Relaxed structures: MgHfBi

In MgHfBi, one Hf atom in 10 was replaced by Ti, Zr or Mo. All runs used one cell of 30 atoms, in which the atoms and the lattice relaxed.

MgHfBi (I4/mmm), relaxed in HSE06:
{"group": "I4/mmm", "cell": {"a": 4.4, "c": 15.005}, "sites": [["Bi", "4e", 0, 0, 0.3523], ["Hf", "4c", 0, 0.5, 0], ["Mg", "4e", 0, 0, 0.153]]}

MgHfBi (I4/mmm), relaxed in HSE12:
{"group": "I4/mmm", "cell": {"a": 4.399, "c": 14.979}, "sites": [["Bi", "4e", 0, 0, 0.3525], ["Hf", "4c", 0, 0.5, 0], ["Mg", "4e", 0, 0, 0.1531]]}

Ti substituting for Hf in MgHfBi (I4/mmm), 1 in 10, relaxed in r2SCAN:
{"group": "C2/m", "cell": {"a": 13.841, "b": 15.016, "c": 9.79, "beta": 134.98}, "sites": [["Bi", "4h", 0, 0.3519, 0.5], ["Bi", "8j", 0.0985, 0.1467, 0.9008], ["Bi", "8j", 0.2001, 0.3518, 0.3007], ["Hf", "2b", 0, 0.5, 0], ["Hf", "4i", 0.0985, 0.5, 0.3986], ["Hf", "4i", 0.1001, 0, 0.3967], ["Hf", "4i", 0.1995, 0, 0.7988], ["Hf", "4i", 0.2032, 0.5, 0.802], ["Mg", "4h", 0, 0.1522, 0.5], ["Mg", "8j", 0.1013, 0.3468, 0.9012], ["Mg", "8j", 0.1986, 0.1518, 0.2977], ["Ti", "2a", 0, 0, 0]]}

Ti substituting for Hf in MgHfBi (I4/mmm), 1 in 10, relaxed in PBEsol:
{"group": "C2/m", "cell": {"a": 13.718, "b": 14.952, "c": 9.703, "beta": 134.91}, "sites": [["Bi", "4h", 0, 0.3512, 0.5], ["Bi", "8j", 0.0983, 0.1471, 0.9008], ["Bi", "8j", 0.2001, 0.3511, 0.3008], ["Hf", "2b", 0, 0.5, 0], ["Hf", "4i", 0.0982, 0.5, 0.3983], ["Hf", "4i", 0.1001, 0, 0.397], ["Hf", "4i", 0.1995, 0, 0.7986], ["Hf", "4i", 0.2028, 0.5, 0.8016], ["Mg", "4h", 0, 0.152, 0.5], ["Mg", "8j", 0.1014, 0.347, 0.9014], ["Mg", "8j", 0.199, 0.1514, 0.2981], ["Ti", "2a", 0, 0, 0]]}

Ti substituting for Hf in MgHfBi (I4/mmm), 1 in 10, relaxed in HSE06:
{"group": "C2/m", "cell": {"a": 13.856, "b": 14.965, "c": 9.802, "beta": 134.88}, "sites": [["Bi", "4h", 0, 0.3524, 0.5], ["Bi", "8j", 0.0984, 0.1467, 0.9007], ["Bi", "8j", 0.2001, 0.3523, 0.3007], ["Hf", "2b", 0, 0.5, 0], ["Hf", "4i", 0.0985, 0.5, 0.3988], ["Hf", "4i", 0.1002, 0, 0.3954], ["Hf", "4i", 0.1992, 0, 0.7989], ["Hf", "4i", 0.2045, 0.5, 0.8027], ["Mg", "4h", 0, 0.1524, 0.5], ["Mg", "8j", 0.1015, 0.3465, 0.9012], ["Mg", "8j", 0.1989, 0.1525, 0.2979], ["Ti", "2a", 0, 0, 0]]}

Ti substituting for Hf in MgHfBi (I4/mmm), 1 in 10, relaxed in HSE12:
{"group": "C2/m", "cell": {"a": 13.852, "b": 14.939, "c": 9.798, "beta": 134.85}, "sites": [["Bi", "4h", 0, 0.3526, 0.5], ["Bi", "8j", 0.0984, 0.1467, 0.9006], ["Bi", "8j", 0.2, 0.3526, 0.3007], ["Hf", "2b", 0, 0.5, 0], ["Hf", "4i", 0.0984, 0.5, 0.3986], ["Hf", "4i", 0.1004, 0, 0.3951], ["Hf", "4i", 0.199, 0, 0.7988], ["Hf", "4i", 0.2049, 0.5, 0.8028], ["Mg", "4h", 0, 0.1524, 0.5], ["Mg", "8j", 0.1016, 0.3465, 0.9013], ["Mg", "8j", 0.199, 0.1528, 0.2981], ["Ti", "2a", 0, 0, 0]]}

Zr substituting for Hf in MgHfBi (I4/mmm), 1 in 10, relaxed in r2SCAN:
{"group": "C2/m", "cell": {"a": 13.876, "b": 15.061, "c": 9.81, "beta": 134.83}, "sites": [["Bi", "4g", 0, 0.1477, 0], ["Bi", "8j", 0.1, 0.352, 0.4], ["Bi", "8j", 0.2006, 0.1482, 0.8012], ["Hf", "2d", 0, 0.5, 0.5], ["Hf", "4i", 0.1005, 0.5, 0.8999], ["Hf", "4i", 0.1012, 0, 0.9027], ["Hf", "4i", 0.1981, 0.5, 0.2975], ["Hf", "4i", 0.2001, 0, 0.3021], ["Mg", "4g", 0, 0.3471, 0], ["Mg", "8j", 0.1, 0.1527, 0.4002], ["Mg", "8j", 0.1999, 0.3472, 0.7992], ["Zr", "2c", 0, 0, 0.5]]}

Zr substituting for Hf in MgHfBi (I4/mmm), 1 in 10, relaxed in PBEsol:
{"group": "C2/m", "cell": {"a": 13.756, "b": 14.991, "c": 9.728, "beta": 134.87}, "sites": [["Bi", "4g", 0, 0.1483, 0], ["Bi", "8j", 0.0999, 0.3514, 0.3999], ["Bi", "8j", 0.2004, 0.1484, 0.8009], ["Hf", "2d", 0, 0.5, 0.5], ["Hf", "4i", 0.1005, 0.5, 0.9], ["Hf", "4i", 0.1008, 0, 0.9023], ["Hf", "4i", 0.1982, 0.5, 0.298], ["Hf", "4i", 0.2002, 0, 0.3017], ["Mg", "4g", 0, 0.3475, 0], ["Mg", "8j", 0.1001, 0.1523, 0.4003], ["Mg", "8j", 0.2, 0.3475, 0.7994], ["Zr", "2c", 0, 0, 0.5]]}

Zr substituting for Hf in MgHfBi (I4/mmm), 1 in 10, relaxed in HSE06:
{"group": "C2/m", "cell": {"a": 13.909, "b": 15.005, "c": 9.836, "beta": 134.89}, "sites": [["Bi", "4h", 0, 0.3528, 0.5], ["Bi", "8j", 0.1002, 0.1477, 0.9001], ["Bi", "8j", 0.2006, 0.3522, 0.3012], ["Hf", "2a", 0, 0, 0], ["Hf", "4i", 0.1004, 0, 0.3999], ["Hf", "4i", 0.1014, 0.5, 0.4024], ["Hf", "4i", 0.1983, 0, 0.7976], ["Hf", "4i", 0.2002, 0.5, 0.8023], ["Mg", "4h", 0, 0.1534, 0.5], ["Mg", "8j", 0.0998, 0.347, 0.9003], ["Mg", "8j", 0.1998, 0.1533, 0.2992], ["Zr", "2b", 0, 0.5, 0]]}

Zr substituting for Hf in MgHfBi (I4/mmm), 1 in 10, relaxed in HSE12:
{"group": "C2/m", "cell": {"a": 13.908, "b": 14.978, "c": 9.835, "beta": 134.89}, "sites": [["Bi", "4h", 0, 0.3532, 0.5], ["Bi", "8j", 0.1003, 0.1475, 0.9002], ["Bi", "8j", 0.2007, 0.3523, 0.3013], ["Hf", "2a", 0, 0, 0], ["Hf", "4i", 0.1004, 0, 0.4], ["Hf", "4i", 0.1016, 0.5, 0.4024], ["Hf", "4i", 0.1982, 0, 0.7974], ["Hf", "4i", 0.2003, 0.5, 0.8026], ["Mg", "4h", 0, 0.1536, 0.5], ["Mg", "8j", 0.0997, 0.3468, 0.9003], ["Mg", "8j", 0.1998, 0.1534, 0.2991], ["Zr", "2b", 0, 0.5, 0]]}

Mo substituting for Hf in MgHfBi (I4/mmm), 1 in 10, relaxed in r2SCAN:
{"group": "C2/m", "cell": {"a": 13.757, "b": 15.003, "c": 9.737, "beta": 134.63}, "sites": [["Bi", "4g", 0, 0.1476, 0], ["Bi", "8j", 0.1024, 0.3522, 0.4004], ["Bi", "8j", 0.1995, 0.1485, 0.7992], ["Hf", "2d", 0, 0.5, 0.5], ["Hf", "4i", 0.0975, 0, 0.8887], ["Hf", "4i", 0.0984, 0.5, 0.9004], ["Hf", "4i", 0.1987, 0, 0.2969], ["Hf", "4i", 0.2103, 0.5, 0.3089], ["Mg", "4g", 0, 0.3484, 0], ["Mg", "8j", 0.0961, 0.1514, 0.402], ["Mg", "8j", 0.1989, 0.3485, 0.7992], ["Mo", "2c", 0, 0, 0.5]]}

Mo substituting for Hf in MgHfBi (I4/mmm), 1 in 10, relaxed in PBEsol:
{"group": "C2/m", "cell": {"a": 13.653, "b": 14.933, "c": 9.663, "beta": 134.7}, "sites": [["Bi", "4g", 0, 0.1483, 0], ["Bi", "8j", 0.1025, 0.3517, 0.4006], ["Bi", "8j", 0.1986, 0.1486, 0.7978], ["Hf", "2d", 0, 0.5, 0.5], ["Hf", "4i", 0.0973, 0, 0.8889], ["Hf", "4i", 0.0983, 0.5, 0.8996], ["Hf", "4i", 0.1985, 0, 0.2965], ["Hf", "4i", 0.2098, 0.5, 0.3079], ["Mg", "4g", 0, 0.349, 0], ["Mg", "8j", 0.0968, 0.1512, 0.4016], ["Mg", "8j", 0.199, 0.3488, 0.7994], ["Mo", "2c", 0, 0, 0.5]]}

Mo substituting for Hf in MgHfBi (I4/mmm), 1 in 10, relaxed in HSE06:
{"group": "C2/m", "cell": {"a": 13.765, "b": 14.945, "c": 9.748, "beta": 134.51}, "sites": [["Bi", "4h", 0, 0.3528, 0.5], ["Bi", "8j", 0.1027, 0.1472, 0.9004], ["Bi", "8j", 0.1994, 0.3517, 0.2991], ["Hf", "2a", 0, 0, 0], ["Hf", "4i", 0.0969, 0.5, 0.3866], ["Hf", "4i", 0.0986, 0, 0.4015], ["Hf", "4i", 0.1988, 0.5, 0.7963], ["Hf", "4i", 0.2121, 0, 0.8114], ["Mg", "4h", 0, 0.1519, 0.5], ["Mg", "8j", 0.0957, 0.3476, 0.9018], ["Mg", "8j", 0.1986, 0.1519, 0.2992], ["Mo", "2b", 0, 0.5, 0]]}

Mo substituting for Hf in MgHfBi (I4/mmm), 1 in 10, relaxed in HSE12:
{"group": "C2/m", "cell": {"a": 13.755, "b": 14.917, "c": 9.745, "beta": 134.48}, "sites": [["Bi", "4g", 0, 0.1467, 0], ["Bi", "8j", 0.1027, 0.3529, 0.4003], ["Bi", "8j", 0.1997, 0.1482, 0.7996], ["Hf", "2d", 0, 0.5, 0.5], ["Hf", "4i", 0.097, 0, 0.8864], ["Hf", "4i", 0.0986, 0.5, 0.9021], ["Hf", "4i", 0.1992, 0, 0.2968], ["Hf", "4i", 0.2124, 0.5, 0.312], ["Mg", "4g", 0, 0.3477, 0], ["Mg", "8j", 0.0955, 0.1526, 0.4019], ["Mg", "8j", 0.1985, 0.3479, 0.799], ["Mo", "2c", 0, 0, 0.5]]}
